Relaxed surfaces of NaYPt6Au2B2 (P6/mmm)

Miller indices refer to the conventional cell with roughly a = 5.5 Å, c = 7.7 Å. A slab's termination, or an adsorbate's site, needn't be the most stable one. Unless it was free, the lattice is the bulk crystal's, which may come from another functional.

A (0001) slab (4 Au, 4 B, 2 Na, 12 Pt and 2 Y atoms), relaxed in r2SCAN with the first 9 atoms held:
24
Lattice="5.4892 0 0 -2.7446 4.7538 0 0 0 28.203" pbc="T T F"
Y 0 0 11.457
B 2.745 1.585 11.457
B 0 3.169 11.457
Pt 2.745 0 12.938
Pt -1.372 2.377 12.938
Pt 1.372 2.377 12.938
Na 0 0 15.265
Au 2.745 1.585 15.265
Au 0 3.169 15.265
Au 2.745 1.585 7.635
Au 0 3.169 7.635
Na 0 0 7.706
Pt 2.745 0 9.976
Pt -1.372 2.377 9.976
Pt 1.372 2.377 9.976
Pt 2.745 0 17.577
Pt -1.372 2.377 17.577
Pt 1.372 2.377 17.577
B 2.745 1.585 19.105
B 0 3.169 19.105
Y 0 0 19.181
Pt 2.745 0 20.572
Pt -1.372 2.377 20.572
Pt 1.372 2.377 20.572

A (0001) slab (8 Au, 8 B, 4 Na, 24 Pt and 4 Y atoms), relaxed in r2SCAN:
48
Lattice="5.4892 0 0 0 9.5076 0 0 0 30.5292" pbc="T T F"
Au 0 7.075 7.644
Au 2.745 7.588 7.682
Na 0 0.444 7.917
Pt 2.745 9.482 9.938
Pt 1.366 2.322 9.965
Pt 4.123 2.322 9.965
Pt 0 4.691 9.959
Pt 1.362 7.101 10.037
Pt 4.128 7.101 10.037
B 2.745 1.523 11.414
B 0 3.14 11.424
Y 2.745 4.688 11.358
Y 0 0.017 11.501
B 0 6.223 11.465
B 2.745 7.923 11.469
Pt 1.374 7.081 12.914
Pt 4.116 7.081 12.914
Pt 1.378 2.352 12.956
Pt 4.111 2.352 12.956
Pt 0 4.702 12.993
Pt 2.745 9.478 12.969
Na 2.745 4.721 15.191
Au 2.745 7.834 15.243
Au 2.745 1.602 15.275
Au 0 3.08 15.286
Au 0 6.355 15.254
Na 0 9.474 15.338
Pt 2.745 9.456 17.536
Pt 1.371 2.327 17.616
Pt 4.118 2.327 17.616
Pt 0 4.725 17.561
Pt 1.366 7.106 17.573
Pt 4.123 7.106 17.573
Y 2.745 4.771 19.028
B 2.745 1.469 19.064
B 0 3.169 19.06
B 0 6.276 19.116
B 2.745 7.894 19.105
Y 0 9.442 19.171
Pt 1.383 2.347 20.492
Pt 4.106 2.347 20.492
Pt 0 4.729 20.591
Pt 1.379 7.076 20.565
Pt 4.11 7.076 20.565
Pt 2.745 9.445 20.571
Na 2.745 5.198 22.612
Au 0 2.834 22.847
Au 2.745 2.321 22.885

A (10-11) slab (12 Au, 12 B, 6 Na, 36 Pt and 6 Y atoms), relaxed in r2SCAN:
72
Lattice="9.3869 0 0 -3.2099 10.4987 0 0 0 27.3974" pbc="T T F"
Na 5.844 10.394 7.861
B 3.181 3.833 8.42
B 1.598 9.112 8.427
Pt 5.84 0.407 8.635
Pt 5.028 2.911 8.597
Pt 4.176 5.65 8.598
Pt 3.451 8.175 8.625
Pt -0.321 8.558 8.849
Pt 1.292 3.224 8.85
Au 6.155 7.574 8.937
Au 7.74 2.415 8.951
Y 1.55 6.214 9.641
Y 3.199 0.981 9.69
Au 6.276 4.785 10.227
Au 4.549 10.009 10.452
Pt 3.556 3.973 10.585
Pt 1.917 9.176 10.584
Pt 0.28 1.52 10.837
Pt -2.137 9.393 10.827
Pt -0.493 4.143 10.874
Pt -1.313 6.787 10.868
B 1.499 3.317 10.951
B -0.143 8.58 10.96
Na 4.615 7.097 11.625
Na 6.208 1.959 11.666
B 1.455 0.443 12.296
B -0.154 5.694 12.352
Pt 2.655 2.247 12.453
Pt 1.843 4.871 12.462
Pt 1.026 7.494 12.481
Pt 0.236 10.116 12.467
Pt 7.245 5.09 12.884
Pt 5.682 10.339 12.925
Au 2.936 9.511 13.131
Au 4.519 4.249 13.167
Y -0.115 2.838 13.7
Y -1.733 8.077 13.698
Au 3.02 6.666 14.231
Au 4.603 1.405 14.266
Pt 1.857 0.576 14.472
Pt 0.294 5.825 14.513
Pt 7.303 0.799 14.931
Pt 6.513 3.421 14.917
Pt 5.696 6.044 14.935
Pt 4.884 8.668 14.944
B 7.693 5.221 15.045
B 6.084 10.472 15.101
Na 1.331 8.956 15.731
Na 2.924 3.818 15.772
B 7.682 2.336 16.437
B 6.04 7.598 16.446
Pt -0.534 4.128 16.529
Pt -1.354 6.772 16.523
Pt 0.289 1.523 16.57
Pt -2.128 9.395 16.561
Pt 5.622 1.739 16.814
Pt 3.983 6.942 16.812
Au 2.99 0.906 16.945
Au 1.263 6.13 17.17
Y 4.34 9.935 17.708
Y 5.989 4.701 17.757
Au -0.201 8.5 18.446
Pt 7.86 2.357 18.548
Au 1.384 3.341 18.46
Pt 6.247 7.691 18.547
Pt 4.909 0.009 18.762
Pt 4.088 2.74 18.772
Pt 3.363 5.265 18.8
Pt 2.511 8.004 18.8
B 5.941 1.803 18.971
B 4.358 7.082 18.977
Na 1.695 0.521 19.536

A (10-10) slab (6 Au, 6 B, 3 Na, 18 Pt and 3 Y atoms), relaxed in r2SCAN with the first 12 atoms held:
36
Lattice="5.4892 0 0 0 7.6146 0 0 0 27.9768" pbc="T T F"
Au 0 0 12.404
B 0 3.807 12.404
Pt 1.372 2.326 13.196
Pt 4.117 2.326 13.196
Pt 1.372 5.288 13.196
Pt 4.117 5.288 13.196
Au 2.745 0 13.988
B 2.745 3.807 13.988
Na 0 0 15.573
Pt 2.745 2.326 15.573
Y 0 3.807 15.573
Pt 2.745 5.288 15.573
B 2.745 3.807 7.853
Au 2.745 0 8.21
Pt 1.397 2.374 8.455
Pt 4.092 2.374 8.455
Pt 1.397 5.241 8.455
Pt 4.092 5.241 8.455
Au 0 0 9.018
B 0 3.807 9.212
Pt 0 2.314 10.825
Y 2.745 3.807 10.786
Pt 0 5.3 10.825
Na 2.745 0 11.012
Au 2.745 0 17.096
B 2.745 3.807 17.185
Pt 1.365 2.293 17.945
Pt 4.124 2.293 17.945
Pt 1.365 5.322 17.945
Pt 4.124 5.322 17.945
B 0 3.807 18.843
Au 0 0 19.009
Na 2.745 0 20.086
Y 2.745 3.807 20.106
Pt 0 2.441 20.383
Pt 0 5.174 20.383

A (10-12) slab (8 Au, 8 B, 4 Na, 24 Pt and 4 Y atoms), relaxed in r2SCAN:
48
Lattice="5.4892 0 0 0 12.181 0 0 0 26.5271" pbc="T T F"
Pt 2.745 1.703 7.742
B 2.745 3.712 7.954
Au 0 9.615 7.965
Pt 1.311 5.035 8.622
Pt 4.178 5.035 8.622
Y 0 2.458 8.845
Na 2.745 8.437 8.793
Pt 1.378 11.779 9.093
Pt 4.111 11.779 9.093
Au 0 7.271 9.594
B 2.745 1.115 9.751
Pt 2.745 3.335 10.137
Pt 0 9.93 10.657
B 0 12.096 10.731
Au 2.745 6.042 10.793
Pt 1.372 1.426 11.443
Pt 4.117 1.426 11.443
Na 0 4.842 11.757
Y 2.745 10.847 11.753
Pt 1.367 8.048 12.105
Pt 4.122 8.048 12.105
B 0 9.604 12.787
Au 2.745 3.475 12.859
Pt 0 11.763 12.905
Pt 2.745 6.228 13.622
Au 0 2.334 13.668
B 2.745 8.387 13.74
Pt 1.378 9.943 14.422
Pt 4.111 9.943 14.422
Na 2.745 0.968 14.77
Y 0 7.144 14.774
Pt 1.373 4.383 15.084
Pt 4.116 4.383 15.084
Au 0 11.948 15.734
B 2.745 5.894 15.796
Pt 2.745 8.06 15.87
Pt 0 2.475 16.39
B 0 4.695 16.776
Au 2.745 10.719 16.934
Pt 1.366 6.212 17.434
Pt 4.123 6.212 17.434
Y 2.745 3.352 17.682
Na 0 9.554 17.734
Pt 1.433 0.775 17.905
Pt 4.056 0.775 17.905
B 0 2.098 18.573
Au 2.745 8.375 18.562
Pt 0 4.106 18.785
